Relaxed surfaces of SbIn7Ga24O48 (P1)

Miller indices refer to the conventional cell with roughly a = 10.1 Å, b = 9.7 Å, c = 10.9 Å, alpha = 99.6°, beta = 74.3°, gamma = 68.2°. A slab's termination, or an adsorbate's site, needn't be the most stable one. Unless it was free, the lattice is the bulk crystal's, which may come from another functional.

A (11-1) slab (48 Ga, 14 In, 96 O and 2 Sb atoms), relaxed in r2SCAN with the first 64 atoms held:
160
Lattice="11.1534 0 0 -0.8996 13.3444 0 0 0 24.904" pbc="T T F"
Ga 6.159 2.137 10.4
Ga 0.365 5.445 10.413
Ga 5.704 8.762 10.417
Ga -0.074 12.109 10.403
Ga 3.41 0.429 10.487
Ga 8.785 3.738 10.512
Ga 2.982 7.078 10.505
Ga 8.355 10.421 10.511
Sb 5.408 12.215 11.197
Ga 9.049 0.439 11.276
O 7.097 0.84 11.328
In 0.528 2.197 11.259
O 9.572 2.289 11.318
Ga 3.2 3.79 11.265
O 1.298 4.159 11.341
In 5.861 5.538 11.279
O 3.755 5.637 11.338
Ga 8.553 7.118 11.273
O 6.652 7.489 11.335
In 0.059 8.862 11.283
O 9.112 8.964 11.319
Ga 2.741 10.417 11.265
O 0.853 10.824 11.33
O 3.297 12.317 11.31
O 11.088 0.072 11.399
O 5.241 3.404 11.406
O 10.599 6.732 11.407
O 4.69 9.94 11.44
O 2.691 1.792 11.527
O 8.026 5.119 11.519
O 2.215 8.451 11.518
O 7.761 11.826 11.576
O 9.094 0.281 13.346
O 3.289 3.594 13.328
O 8.634 6.939 13.331
O 2.817 10.274 13.346
O 0.721 1.979 13.44
O 7.554 3.083 13.522
O 9.991 4.571 13.476
O 6.065 5.325 13.455
O 1.762 6.451 13.499
O 0.261 8.657 13.462
O 7.109 9.763 13.518
O 5.629 11.995 13.5
O 4.663 1.228 13.55
Ga 2.763 1.603 13.608
In 5.453 3.186 13.584
Ga 8.1 4.938 13.573
In -0.345 6.516 13.584
O 4.215 7.903 13.55
Ga 2.316 8.286 13.589
In 4.998 9.863 13.6
O 9.591 11.237 13.561
Ga 7.691 11.605 13.601
O 1.315 13.102 13.56
In -0.793 13.195 13.583
Ga 2.551 5.007 14.291
Ga 7.887 8.322 14.339
Ga 8.331 1.647 14.358
Ga 10.918 3.273 14.375
Ga 2.082 11.648 14.372
Ga 5.151 6.616 14.456
Ga -0.643 9.944 14.466
Ga 4.702 13.288 14.477
O 6.951 1.094 7.237
O 2.685 1.5 7.248
O 8.028 4.83 7.245
O 2.222 8.154 7.24
O 7.588 11.49 7.221
O 3.096 12.587 7.219
O 9.395 2.582 7.295
O 5.508 3.253 7.301
O 1.135 4.4 7.303
O 3.583 5.904 7.293
O -0.291 6.589 7.297
O 6.487 7.734 7.333
O 8.925 9.241 7.325
O 5.062 9.911 7.256
O 0.676 11.059 7.29
O -0.738 13.266 7.274
In 4.809 1.223 7.442
In 4.347 7.898 7.444
In 9.705 11.238 7.443
Ga 7.461 2.967 7.549
In 10.153 4.574 7.459
Ga 1.196 12.969 7.536
Ga 1.656 6.289 7.564
Ga 7.005 9.626 7.581
Ga 4.059 11.245 8.087
Ga 6.831 12.964 8.074
Ga 10.351 1.245 8.181
Ga 1.919 2.936 8.151
Ga 4.543 4.578 8.19
Ga 7.265 6.261 8.171
Ga 9.897 7.91 8.201
Ga 1.455 9.596 8.151
O 5.363 12.244 8.946
O 0.537 2.143 9.109
O 5.882 5.47 9.124
O 0.084 8.81 9.122
O 9.058 0.336 9.212
O 3.262 3.679 9.242
O 8.617 7.005 9.245
O 2.819 10.357 9.202
O 1.187 13.039 9.442
O 7.443 3.034 9.454
O 1.633 6.368 9.464
O 6.944 9.77 9.493
O 4.802 1.219 9.568
O 10.153 4.549 9.576
O 4.348 7.869 9.554
O 9.715 11.224 9.554
O 6.973 0.834 15.3
O 6.52 7.52 15.28
O 0.721 10.836 15.308
O 9.686 2.342 15.351
O 1.155 4.171 15.382
O 3.896 5.666 15.352
O 9.224 9.027 15.397
O 3.434 12.351 15.409
O 2.705 1.698 15.605
O 8.02 5.065 15.576
O 2.25 8.426 15.594
O 7.601 11.715 15.627
O 5.453 3.231 15.717
O -0.383 6.607 15.713
O 4.987 9.927 15.748
O -0.82 13.224 15.726
Ga 1.418 0.788 16.63
Ga 6.769 4.15 16.647
Ga 9.37 5.818 16.642
Ga 0.962 7.52 16.619
Ga 4.065 2.446 16.658
Ga 3.597 9.144 16.693
Ga 6.318 10.826 16.678
Ga 8.951 12.462 16.696
Ga 9.62 2.42 17.236
Ga 3.885 5.795 17.236
Ga 9.203 9.117 17.293
Ga 3.401 12.439 17.304
In 6.954 0.812 17.413
O 10.112 4.306 17.412
O 1.98 6.197 17.42
In 6.523 7.507 17.394
In 0.71 10.83 17.418
O 4.821 0.991 17.546
O 0.415 2.121 17.452
O 7.712 2.809 17.538
O 3.316 3.921 17.499
O 5.812 5.484 17.535
O 4.394 7.678 17.527
O 9.078 0.562 17.593
Sb 1.148 4.165 17.592
O 8.638 7.243 17.596
O -0.005 8.812 17.556
O 7.283 9.499 17.571
O 2.833 10.572 17.624
O 9.729 11.005 17.567
O 5.346 12.142 17.582
O 1.476 12.826 17.559
